Relaxed structures from a DFT study of Zr(NEtMe)4 adsorbed on hydroxylated α-Al2O3(0001), with 15.3 bridging OH per nm²

They can include metastable forms and reference structures, such as a clean host or a free molecule. Learned potentials proposed many of the starting structures, and made any amorphous part.

A slab (Al49C12H53N4O84Zr), relaxed in r2SCAN+rVV10 with the first 35 atoms held:
203
Lattice="12.5758 0 0 -6.2879 10.891 0 0 0 31" pbc="T T F"
Al 0.001 0 5
Al 8.085 1.556 5
Al 3.594 3.112 5
Al -0.897 4.668 5
Al 7.187 6.224 5
Al 2.696 7.78 5
Al -1.796 9.335 5
O 11.002 0.59 5.137
O 1.299 1.069 5.137
O 3.871 1.453 5.137
O 6.511 2.146 5.137
O 9.383 2.625 5.137
O -0.621 3.009 5.137
O 2.019 3.702 5.137
O 4.892 4.181 5.137
O 7.464 4.565 5.137
O -2.472 5.258 5.137
O 0.401 5.737 5.137
O 2.972 6.121 5.137
O 5.612 6.814 5.137
O -4.091 7.293 5.137
O -1.519 7.677 5.137
O 1.121 8.369 5.137
O 3.994 8.848 5.137
O 6.565 9.233 5.137
O -3.37 9.925 5.137
O -0.498 10.404 5.137
O 2.074 10.789 5.137
Al 5.391 1.038 6.002
Al 0.899 2.594 6.002
Al 8.984 4.149 6.002
Al 4.492 5.705 6.002
Al 0.001 7.261 6.002
Al -4.49 8.817 6.002
Al 3.594 10.373 6.002
Al 2.696 0.519 6.283
Al 10.779 2.073 6.279
Al 6.288 3.631 6.282
Al 1.799 5.186 6.28
Al -2.695 6.744 6.281
Al 5.391 8.299 6.282
Al 0.899 9.855 6.28
O 4.274 0.064 7.28
O 6.786 0.557 7.275
O 9.594 0.931 7.277
O -0.218 1.622 7.282
O 2.296 2.114 7.279
O 5.103 2.486 7.28
O 7.868 3.179 7.277
O 10.382 3.669 7.277
O 0.613 4.044 7.279
O 3.378 4.731 7.28
O 5.894 5.229 7.278
O 8.702 5.603 7.279
O -1.112 6.287 7.281
O 1.399 6.78 7.28
O 4.21 7.155 7.276
O 6.972 7.848 7.28
O -3.092 8.345 7.282
O -0.282 8.713 7.28
O 2.477 9.398 7.279
O 4.991 9.894 7.277
O -4.773 10.272 7.286
Al 8.08 1.553 8.148
Al -0.899 4.663 8.145
Al 2.7 7.777 8.149
Al -1.792 9.338 8.15
Al 3.592 3.107 8.154
Al 7.191 6.229 8.154
Al 6.284 10.889 8.155
Al 5.383 1.042 8.615
Al 0.897 2.59 8.608
Al 8.976 4.151 8.608
Al 4.501 5.702 8.609
Al -0.001 7.259 8.61
Al -4.488 8.831 8.621
Al 3.584 10.37 8.611
O 8.352 0.114 9.463
O 11.18 0.474 9.464
O 1.102 0.976 9.48
O 3.861 1.654 9.473
O 6.701 2.036 9.455
O 9.192 2.516 9.452
O -0.623 3.226 9.473
O 2.204 3.587 9.463
O 4.715 4.068 9.458
O 7.468 4.797 9.464
O -2.284 5.145 9.461
O 0.223 5.622 9.473
O 2.978 6.346 9.454
O 5.8 6.706 9.467
O 8.303 7.196 9.468
O -1.525 7.895 9.45
O 1.303 8.249 9.471
O 3.805 8.741 9.463
O 6.564 9.461 9.463
O -3.183 9.828 9.501
O -0.692 10.306 9.474
Al 2.672 0.535 10.445
Al 10.746 2.058 10.369
Al 6.305 3.636 10.409
Al 1.823 5.18 10.357
Al -2.691 6.739 10.381
Al 5.39 8.302 10.385
Al 0.893 9.844 10.4
Al -0.01 0.025 10.729
Al 8.044 1.573 10.715
Al 3.631 3.119 10.723
Al -0.917 4.677 10.708
Al 7.169 6.252 10.729
Al 2.671 7.797 10.72
Al -1.811 9.347 10.713
O 5.158 2.679 11.526
O 6.922 0.446 11.611
H 4.879 0.577 11.626
O 9.575 1.089 11.561
O -0.496 1.536 11.632
O 7.688 3.106 11.613
O 10.509 3.564 11.585
H 8.45 3.709 11.628
O 0.627 4.151 11.608
O 3.178 4.657 11.592
O 6.037 5.131 11.597
H 3.938 5.265 11.625
O 8.714 5.781 11.57
O -1.297 6.199 11.618
O 1.558 6.637 11.613
H -0.555 6.83 11.626
O 4.213 7.327 11.568
O 6.768 7.781 11.623
O -2.921 8.22 11.619
H 7.508 8.412 11.635
O -0.276 8.873 11.551
O 2.278 9.32 11.623
O 5.138 9.786 11.601
H 3.036 9.93 11.635
O -4.771 10.49 11.594
O 2.55 2.008 11.656
H 0.103 2.288 11.69
O -2.166 10.86 11.743
H 1.741 2.51 11.789
H 7.328 0.134 12.423
H 6.343 4.801 12.445
H 2.007 6.348 12.412
H -2.471 7.912 12.41
H 5.515 9.518 12.443
H 9.758 1.33 12.469
H 5.236 2.433 12.468
H -1.772 3.314 12.462
H 0.738 4.566 12.467
H 8.853 6.053 12.477
H 4.382 7.587 12.474
H -0.292 9.143 12.487
H -4.593 10.72 12.541
H 11.994 0.46 13.668
H 3.926 3.771 13.68
H 0.139 7.488 13.79
H -5.01 8.774 13.859
H 1.383 9.707 13.916
H -2.298 6.951 14.013
H 7.04 2.131 14.095
H 2.895 2.465 14.195
H -3.322 8.805 14.247
N 4.954 2.003 14.253
H 6.234 3.659 14.278
N -0.676 9.349 14.349
N -4.204 10.713 14.302
Zr 4.199 0.032 14.382
H 6.756 0.243 14.428
C 3.853 2.952 14.407
C -4.282 9.278 14.508
C 6.222 2.617 14.636
C -0.438 7.929 14.619
C 0.581 10.055 14.588
C 12.205 0.174 14.699
H 5.719 9.998 14.828
C -1.659 7.069 14.889
H 1.21 1.597 14.957
C 1.067 0.519 15.079
H -1.329 6.063 15.155
H 11.511 0.709 15.353
H 3.803 3.385 15.415
H 0.216 7.853 15.503
H -4.487 9.016 15.557
H 0.933 9.926 15.623
H -2.254 7.464 15.713
H 1.206 0.296 16.149
C 6.509 2.61 16.135
H 7.477 3.073 16.342
H 6.518 1.588 16.519
N -2.07 10.827 16.472
H 3.142 1.747 16.564
H 5.748 3.165 16.686
H -0.847 9.181 16.777
C 3.603 1.012 17.225
C -1.436 9.88 17.368
H -3.138 8.561 17.632
H 4.346 1.545 17.841
H 2.813 0.664 17.904
H -0.727 10.412 18.031
C -2.399 9.079 18.248
H -1.85 8.332 18.826
H -2.935 9.712 18.956

A slab (Al49C12H53N4O84Zr), relaxed in r2SCAN+rVV10 with the first 35 atoms held:
203
Lattice="12.5758 0 0 -6.2879 10.891 0 0 0 31" pbc="T T F"
Al 0.001 0 5
Al 8.085 1.556 5
Al 3.594 3.112 5
Al -0.897 4.668 5
Al 7.187 6.224 5
Al 2.696 7.78 5
Al -1.796 9.335 5
O 11.002 0.59 5.137
O 1.299 1.069 5.137
O 3.871 1.453 5.137
O 6.511 2.146 5.137
O 9.383 2.625 5.137
O -0.621 3.009 5.137
O 2.019 3.702 5.137
O 4.892 4.181 5.137
O 7.464 4.565 5.137
O -2.472 5.258 5.137
O 0.401 5.737 5.137
O 2.972 6.121 5.137
O 5.612 6.814 5.137
O -4.091 7.293 5.137
O -1.519 7.677 5.137
O 1.121 8.369 5.137
O 3.994 8.848 5.137
O 6.565 9.233 5.137
O -3.37 9.925 5.137
O -0.498 10.404 5.137
O 2.074 10.789 5.137
Al 5.391 1.038 6.002
Al 0.899 2.594 6.002
Al 8.984 4.149 6.002
Al 4.492 5.705 6.002
Al 0.001 7.261 6.002
Al -4.49 8.817 6.002
Al 3.594 10.373 6.002
Al 2.695 0.52 6.281
Al 10.781 2.075 6.281
Al 6.289 3.63 6.28
Al 1.796 5.189 6.282
Al -2.693 6.742 6.279
Al 5.39 8.298 6.282
Al 0.9 9.854 6.281
O 4.272 0.068 7.283
O 6.789 0.558 7.276
O 9.603 0.93 7.28
O -0.215 1.62 7.281
O 2.295 2.114 7.282
O 5.104 2.487 7.28
O 7.869 3.174 7.277
O 10.386 3.67 7.278
O 0.612 4.044 7.28
O 3.377 4.734 7.278
O 5.892 5.224 7.274
O 8.701 5.598 7.279
O -1.118 6.294 7.279
O 1.398 6.785 7.276
O 4.211 7.156 7.277
O 6.973 7.842 7.28
O -3.093 8.339 7.28
O -0.286 8.714 7.28
O 2.481 9.4 7.279
O 4.996 9.895 7.283
O -4.775 10.269 7.283
Al 8.088 1.55 8.148
Al 7.187 6.217 8.145
Al -1.797 9.338 8.148
Al 0.003 0.002 8.155
Al 3.59 3.114 8.152
Al -0.897 4.673 8.156
Al 2.698 7.778 8.153
Al 5.384 1.043 8.611
Al 0.896 2.598 8.612
Al 8.988 4.141 8.608
Al 4.489 5.703 8.609
Al -0.003 7.268 8.612
Al -4.491 8.812 8.609
Al 3.599 10.367 8.616
O 8.368 0.116 9.463
O 11.199 0.472 9.483
O 1.093 0.969 9.484
O 3.858 1.688 9.469
O 6.697 2.023 9.466
O 9.199 2.511 9.452
O -0.616 3.207 9.48
O 2.203 3.605 9.463
O 4.713 4.072 9.46
O 7.465 4.772 9.46
O -2.282 5.134 9.464
O 0.204 5.638 9.451
O 2.972 6.353 9.452
O 5.801 6.684 9.464
O 8.302 7.179 9.469
O -1.528 7.91 9.472
O 1.304 8.265 9.466
O 3.813 8.738 9.467
O 6.567 9.43 9.466
O -3.194 9.821 9.473
O -0.682 10.303 9.46
Al 2.687 0.551 10.392
Al 10.779 2.058 10.386
Al 6.291 3.604 10.387
Al 1.795 5.223 10.383
Al -2.686 6.731 10.371
Al 5.392 8.268 10.405
Al 0.903 9.854 10.388
Al 8.083 1.565 10.719
Al 3.582 3.159 10.723
Al -0.898 4.671 10.737
Al 7.164 6.19 10.71
Al 2.681 7.807 10.73
Al -1.81 9.383 10.711
Al 6.275 10.835 10.728
O 4.066 0.021 11.602
O 6.95 0.443 11.608
H 4.81 0.646 11.64
O 9.625 1.119 11.576
O 2.357 2.091 11.584
O 5.106 2.635 11.559
O 7.672 3.085 11.622
O -2.017 3.523 11.582
H 8.422 3.704 11.626
O 0.649 4.34 11.597
O 3.187 4.681 11.607
O 6.041 5.075 11.606
H 3.928 5.309 11.643
O 8.721 5.763 11.558
O -1.332 6.221 11.608
O 1.525 6.704 11.576
H -0.561 6.813 11.648
O 4.215 7.297 11.563
O 6.763 7.692 11.634
H 7.588 8.189 11.638
O -2.989 8.279 11.624
O -0.29 8.896 11.576
O 2.284 9.335 11.626
O 5.152 9.727 11.596
H 3.033 9.956 11.633
O -4.738 10.554 11.613
O -0.399 1.427 11.778
H 0.465 1.873 11.751
H 1.047 3.477 11.752
H -4.299 9.745 11.888
H 7.353 0.155 12.432
H 6.412 4.796 12.446
H 1.769 6.338 12.429
H 9.782 1.504 12.454
H 2.501 1.785 12.49
H 5.267 2.837 12.481
H -1.836 3.225 12.482
H 8.905 5.947 12.479
H 4.373 7.564 12.469
H -2.596 7.982 12.451
H -0.127 9.165 12.48
H 5.466 9.616 12.516
H -1.69 4.835 13.743
H 2.015 3.844 13.803
H -4.86 8.701 13.808
H 0.287 3.667 13.881
H 5.615 7.758 13.929
H 3.321 8.894 13.868
H 3.888 1.04 13.978
H 8.341 1.218 14.022
H 8.747 3.523 14.132
H -4.584 10.402 14.133
H 9.646 0.062 14.215
N 10.254 2.091 14.328
H 3.954 2.768 14.384
C 1.209 3.421 14.416
N 5.974 9.769 14.359
Zr -0.493 0.976 14.508
C -5.161 9.533 14.459
C 9.279 1.033 14.57
N 1.328 1.988 14.614
C -2.071 4.59 14.737
C 5.311 8.508 14.68
C 3.807 1.765 14.795
C 9.635 3.345 14.762
C 3.8 8.56 14.793
H 3.422 7.559 15.016
H -2.673 5.441 15.069
H 1.195 3.965 15.376
H -1.224 4.515 15.419
H 4.618 1.574 15.502
C 2.447 1.664 15.485
H -4.864 9.272 15.488
H 9.028 0.929 15.636
H 5.717 8.118 15.629
H 3.49 9.221 15.604
H 9.247 3.217 15.787
H 2.317 0.654 15.882
H 2.438 2.339 16.356
N 11.943 0.793 16.567
H -0.589 2.875 16.554
H 5.906 9.638 16.908
C -0.62 2.057 17.284
C 5.742 10.558 17.464
H 9.825 2.132 17.674
H 0.308 2.144 17.875
H 4.832 10.418 18.066
C 10.763 2.282 18.212
H -5.999 10.675 18.175
H -1.802 3.299 18.609
H 10.78 1.596 19.059

A slab (Al49C12H53N4O84Zr), relaxed in r2SCAN+rVV10 with the first 35 atoms held:
203
Lattice="12.5758 0 0 -6.2879 10.891 0 0 0 31" pbc="T T F"
Al 0.001 0 5
Al 8.085 1.556 5
Al 3.594 3.112 5
Al -0.897 4.668 5
Al 7.187 6.224 5
Al 2.696 7.78 5
Al -1.796 9.335 5
O 11.002 0.59 5.137
O 1.299 1.069 5.137
O 3.871 1.453 5.137
O 6.511 2.146 5.137
O 9.383 2.625 5.137
O -0.621 3.009 5.137
O 2.019 3.702 5.137
O 4.892 4.181 5.137
O 7.464 4.565 5.137
O -2.472 5.258 5.137
O 0.401 5.737 5.137
O 2.972 6.121 5.137
O 5.612 6.814 5.137
O -4.091 7.293 5.137
O -1.519 7.677 5.137
O 1.121 8.369 5.137
O 3.994 8.848 5.137
O 6.565 9.233 5.137
O -3.37 9.925 5.137
O -0.498 10.404 5.137
O 2.074 10.789 5.137
Al 5.391 1.038 6.002
Al 0.899 2.594 6.002
Al 8.984 4.149 6.002
Al 4.492 5.705 6.002
Al 0.001 7.261 6.002
Al -4.49 8.817 6.002
Al 3.594 10.373 6.002
Al 2.694 0.52 6.281
Al 10.781 2.074 6.282
Al 6.29 3.631 6.28
Al 1.797 5.187 6.282
Al -2.695 6.742 6.279
Al 5.39 8.299 6.283
Al 0.901 9.854 6.28
O 4.276 0.067 7.277
O 6.791 0.559 7.276
O 9.602 0.93 7.277
O -0.215 1.623 7.28
O 2.297 2.121 7.28
O 5.11 2.492 7.279
O 7.87 3.175 7.281
O 10.382 3.672 7.276
O 0.617 4.047 7.281
O 3.378 4.731 7.28
O 5.889 5.224 7.277
O 8.697 5.6 7.279
O -1.118 6.292 7.281
O 1.397 6.783 7.277
O 4.205 7.153 7.283
O 6.97 7.844 7.279
O -3.093 8.339 7.279
O -0.285 8.712 7.279
O 2.48 9.397 7.281
O 4.995 9.891 7.282
O -4.776 10.268 7.281
Al 8.093 1.549 8.149
Al 3.597 3.113 8.15
Al 7.183 6.221 8.145
Al -1.798 9.338 8.142
Al 0.001 0.003 8.163
Al -0.899 4.667 8.152
Al 2.692 7.775 8.156
Al 5.393 1.042 8.606
Al 0.898 2.602 8.616
Al 8.981 4.143 8.61
Al 4.483 5.709 8.614
Al -0.005 7.264 8.609
Al -4.497 8.82 8.609
Al 3.602 10.363 8.616
O 3.869 1.686 9.441
O 8.368 0.116 9.46
O 11.196 0.466 9.47
O 1.112 0.968 9.462
O 6.701 2.026 9.468
O 9.205 2.514 9.463
O -0.623 3.237 9.459
O 2.211 3.607 9.487
O 4.701 4.087 9.481
O 7.459 4.776 9.465
O -2.294 5.146 9.465
O 0.2 5.636 9.459
O 2.955 6.321 9.468
O 5.802 6.693 9.462
O 8.296 7.186 9.466
O -1.528 7.91 9.47
O 1.304 8.254 9.466
O 3.81 8.73 9.47
O 6.573 9.444 9.477
O -3.189 9.821 9.469
O -0.674 10.3 9.454
Al 2.697 0.551 10.379
Al 10.797 2.067 10.382
Al 6.288 3.607 10.399
Al 1.766 5.186 10.399
Al -2.702 6.744 10.365
Al 5.396 8.289 10.412
Al 0.911 9.848 10.378
Al 0.011 0.004 10.749
Al 8.078 1.569 10.719
Al 3.588 3.134 10.722
Al -0.92 4.696 10.727
Al 7.152 6.204 10.708
Al 2.688 7.787 10.73
Al -1.803 9.381 10.701
O 5.121 2.642 11.548
O 4.227 7.334 11.535
O 4.094 0.015 11.59
O 6.958 0.436 11.614
H 4.833 0.647 11.613
O 9.618 1.095 11.566
O -0.411 1.551 11.608
O 2.436 2.04 11.574
H 0.349 2.158 11.618
O 7.685 3.094 11.622
O -2.045 3.561 11.607
H 8.451 3.693 11.627
O 0.617 4.255 11.576
O 6.038 5.09 11.623
H 3.971 5.259 11.629
O 8.71 5.781 11.558
O -1.344 6.248 11.606
O 1.534 6.671 11.581
H -0.586 6.858 11.626
O 6.767 7.713 11.639
H 7.604 8.191 11.644
O -2.996 8.292 11.618
O -0.288 8.884 11.578
O 2.275 9.32 11.617
O 5.164 9.774 11.611
H 3.037 9.924 11.636
O -4.729 10.572 11.639
O 3.224 4.643 11.756
H -4.312 9.743 11.889
H 7.387 0.136 12.42
H 2.711 1.641 12.402
H -1.651 3.283 12.438
H 6.455 4.766 12.425
H -2.606 7.993 12.445
H 9.792 1.351 12.472
H 5.114 2.884 12.491
H 0.799 4.466 12.518
H 8.89 5.971 12.478
H 1.733 6.404 12.479
H 4.359 7.093 12.467
H -0.144 9.208 12.467
H 5.478 9.475 12.468
H -1.36 5.212 13.688
H 3.061 8.378 13.716
H 5.557 1.192 13.762
H 0.472 2.589 13.764
H 3.12 0.662 13.938
H 6.824 3.41 13.919
H 6.189 6.714 14.063
H 2.146 2.59 14.197
N 1.272 4.51 14.32
N 4.108 6.618 14.303
H 5.418 8.256 14.252
N 4.771 3.046 14.372
H 2.05 7.12 14.402
C 1.181 3.063 14.451
Zr 3.394 4.63 14.452
H 5.929 4.819 14.503
C 3.036 7.595 14.484
C 4.981 1.614 14.6
C 6.036 3.732 14.619
C 5.4 7.221 14.626
C -1.179 4.868 14.708
C 3.741 0.77 14.828
H -1.395 3.798 14.771
C 0.256 5.164 15.137
H 0.411 6.247 15.1
H -2.232 10.649 15.094
H -1.879 5.378 15.375
H 5.626 1.505 15.488
H 0.947 2.757 15.482
H 3.066 8.078 15.47
H 3.136 1.159 15.648
H 6.402 3.562 15.643
C 5.736 7.228 16.115
H 0.38 4.862 16.19
H 6.711 7.689 16.285
N 3.402 4.53 16.532
H 5.754 6.21 16.51
H 2.395 6.379 16.645
H 4.996 7.791 16.686
H 4.566 2.835 16.811
C 2.829 5.62 17.298
C 3.985 3.535 17.413
H 2.245 2.253 17.587
H 3.593 6.118 17.916
H 2.028 5.294 17.974
H 4.693 4.024 18.106
C 2.973 2.74 18.239
H 3.482 1.968 18.822
H 2.426 3.373 18.94

A slab (Al49C12H53N4O84Zr), relaxed in r2SCAN+rVV10 with the first 35 atoms held:
203
Lattice="12.5758 0 0 -6.2879 10.891 0 0 0 31" pbc="T T F"
Al 0.001 0 5
Al 8.085 1.556 5
Al 3.594 3.112 5
Al -0.897 4.668 5
Al 7.187 6.224 5
Al 2.696 7.78 5
Al -1.796 9.335 5
O 11.002 0.59 5.137
O 1.299 1.069 5.137
O 3.871 1.453 5.137
O 6.511 2.146 5.137
O 9.383 2.625 5.137
O -0.621 3.009 5.137
O 2.019 3.702 5.137
O 4.892 4.181 5.137
O 7.464 4.565 5.137
O -2.472 5.258 5.137
O 0.401 5.737 5.137
O 2.972 6.121 5.137
O 5.612 6.814 5.137
O -4.091 7.293 5.137
O -1.519 7.677 5.137
O 1.121 8.369 5.137
O 3.994 8.848 5.137
O 6.565 9.233 5.137
O -3.37 9.925 5.137
O -0.498 10.404 5.137
O 2.074 10.789 5.137
Al 5.391 1.038 6.002
Al 0.899 2.594 6.002
Al 8.984 4.149 6.002
Al 4.492 5.705 6.002
Al 0.001 7.261 6.002
Al -4.49 8.817 6.002
Al 3.594 10.373 6.002
Al 2.695 0.521 6.282
Al 10.782 2.075 6.282
Al 6.288 3.63 6.279
Al 1.797 5.186 6.282
Al -2.694 6.742 6.28
Al 5.391 8.299 6.282
Al 0.899 9.854 6.28
O 4.274 0.066 7.28
O 6.79 0.558 7.275
O 9.602 0.931 7.279
O -0.216 1.622 7.282
O 2.296 2.114 7.277
O 5.107 2.489 7.277
O 7.87 3.175 7.278
O 10.384 3.67 7.281
O 0.611 4.045 7.279
O 3.38 4.735 7.276
O 5.892 5.226 7.275
O 8.7 5.6 7.28
O -1.117 6.29 7.284
O 1.397 6.782 7.278
O 4.209 7.157 7.277
O 6.971 7.844 7.279
O -3.093 8.338 7.281
O -0.287 8.71 7.28
O 2.48 9.4 7.279
O 4.996 9.896 7.284
O -4.774 10.267 7.282
Al 8.089 1.55 8.145
Al 7.185 6.222 8.144
Al 2.697 7.779 8.148
Al -1.798 9.338 8.147
Al 0.006 0.005 8.158
Al 3.592 3.112 8.153
Al -0.896 4.666 8.157
Al 5.383 1.041 8.61
Al 0.901 2.593 8.618
Al 8.982 4.142 8.609
Al 4.486 5.703 8.609
Al -0.006 7.26 8.611
Al -4.492 8.82 8.611
Al 3.603 10.373 8.615
O 2.207 3.611 9.444
O 8.366 0.115 9.459
O 11.198 0.481 9.484
O 1.103 0.96 9.472
O 3.869 1.684 9.459
O 6.699 2.025 9.463
O 9.2 2.514 9.46
O -0.617 3.218 9.485
O 4.711 4.075 9.463
O 7.458 4.776 9.458
O -2.291 5.139 9.469
O 0.203 5.632 9.467
O 2.968 6.347 9.459
O 5.792 6.693 9.467
O 8.293 7.185 9.468
O -1.53 7.902 9.474
O 1.3 8.255 9.465
O 3.81 8.741 9.465
O 6.569 9.438 9.472
O -3.191 9.819 9.48
O -0.677 10.297 9.455
Al 2.704 0.556 10.425
Al 10.781 2.064 10.402
Al 6.289 3.609 10.386
Al 1.792 5.186 10.378
Al -2.704 6.737 10.374
Al 5.39 8.289 10.406
Al 0.903 9.85 10.38
Al 8.07 1.565 10.708
Al 3.578 3.142 10.727
Al -0.933 4.677 10.737
Al 7.147 6.199 10.706
Al 2.673 7.795 10.714
Al -1.803 9.372 10.706
Al -6.274 10.873 10.728
O 2.427 2.041 11.526
O 6.95 0.437 11.609
O 9.612 1.096 11.569
H 0.357 2.133 11.643
O 5.123 2.64 11.552
O 7.678 3.084 11.628
O -2.03 3.526 11.614
H 8.437 3.693 11.631
O 0.618 4.227 11.57
O 3.179 4.671 11.614
O 6.033 5.08 11.607
H 3.927 5.293 11.638
O 8.702 5.775 11.551
O -1.343 6.225 11.624
O 1.544 6.672 11.609
H -0.583 6.833 11.649
O 4.206 7.319 11.574
O 6.748 7.699 11.642
H 7.575 8.194 11.645
O -2.994 8.276 11.622
O -0.281 8.873 11.57
O 2.28 9.325 11.612
O 5.16 9.766 11.595
H 3.035 9.94 11.608
O -4.739 10.552 11.649
O -2.197 10.877 11.612
H 4.816 0.628 11.666
O -0.374 1.49 11.733
H -4.302 9.723 11.868
H 7.361 0.15 12.428
H 9.711 1.478 12.441
H 6.415 4.803 12.443
H 1.952 6.385 12.43
H 2.279 1.886 12.478
H 5.285 2.849 12.472
H -1.765 3.267 12.52
H 0.761 4.52 12.469
H 8.859 5.953 12.477
H 4.354 7.634 12.467
H -2.611 7.979 12.453
H -0.129 9.167 12.468
H 5.482 9.667 12.509
H 2.445 3.889 13.671
H -2.309 5.221 13.661
H -4.981 8.646 13.848
H 3.282 9.496 13.804
H 3.346 0.497 14.016
H 5.335 7.983 14
H 8.877 2.119 14.091
H 3.939 2.121 14.2
H 9.947 0.734 14.26
N 1.856 1.947 14.282
H 0.813 3.78 14.346
H -4.492 10.276 14.259
N 10.945 2.59 14.432
C 1.837 3.397 14.442
H 8.875 4.401 14.401
N 5.995 9.926 14.385
Zr -0.074 1.124 14.457
C -5.198 9.483 14.525
C 3.185 1.417 14.586
C 9.77 1.758 14.629
C -2.72 4.842 14.599
C 5.131 8.802 14.714
C 3.649 9.114 14.758
H 3.086 8.204 14.981
C -1.762 3.818 15.205
H -0.783 4.296 15.306
H -2.859 5.682 15.286
H 2.201 3.723 15.427
H 3.43 9.838 15.546
H -4.975 9.158 15.553
H 9.501 1.664 15.693
H 5.434 8.38 15.687
C 3.437 1.176 16.071
H 4.444 0.782 16.23
H 10.486 3.574 16.229
H 2.713 0.463 16.471
N -0.077 1.032 16.538
H 3.345 2.1 16.646
H 0.532 3.049 16.634
H 5.903 9.894 16.845
C 0.294 2.213 17.293
C 5.962 10.809 17.431
H 10.103 0.156 17.622
H 1.186 2.024 17.912
H -0.5 2.56 17.966
H -5.757 10.688 18.119
C 10.975 0.04 18.269
H 11.009 0.895 18.945
H 4.545 10.035 18.878

The free adsorbate (C12H32N4Zr), relaxed in r2SCAN+rVV10:
49
C12H32N4Zr
Zr 0.183 -0.04 -0.172
C -3.931 0.19 0.039
C -2.881 -0.915 -0.062
N -1.702 -0.545 -0.822
C -1.936 -0.45 -2.251
H -3.505 1.073 0.521
H -4.304 0.486 -0.943
H -4.787 -0.143 0.63
H -3.341 -1.813 -0.505
H -2.563 -1.19 0.948
H -1.01 -0.182 -2.773
H -2.282 -1.408 -2.669
H -2.678 0.316 -2.516
C -0.513 -1.311 3.777
C 0.546 -0.65 2.897
N 0.006 0.216 1.865
C -0.587 1.432 2.385
H -1.196 -1.907 3.168
H -1.1 -0.573 4.323
H -0.044 -1.97 4.511
H 1.241 -0.082 3.539
H 1.138 -1.434 2.412
H -1.489 1.245 2.983
H -0.882 2.094 1.564
H 0.119 1.993 3.016
C 0.444 -3.239 -1.794
C 1.731 -2.789 -1.129
N 1.605 -1.482 -0.527
C 2.847 -1.019 0.06
H 0.169 -2.56 -2.604
H -0.381 -3.255 -1.078
H 0.557 -4.239 -2.214
H 2.032 -3.526 -0.366
H 2.545 -2.78 -1.873
H 2.714 -0.036 0.541
H 3.646 -0.9 -0.686
H 3.216 -1.7 0.842
C 2.714 3.188 -0.858
C 1.971 2.117 -1.655
N 0.684 1.745 -1.098
C -0.32 2.783 -1.232
H 3.688 3.398 -1.306
H 2.87 2.856 0.171
H 2.154 4.124 -0.828
H 2.597 1.22 -1.713
H 1.841 2.467 -2.693
H -0.409 3.121 -2.276
H -0.115 3.67 -0.617
H -1.302 2.401 -0.932
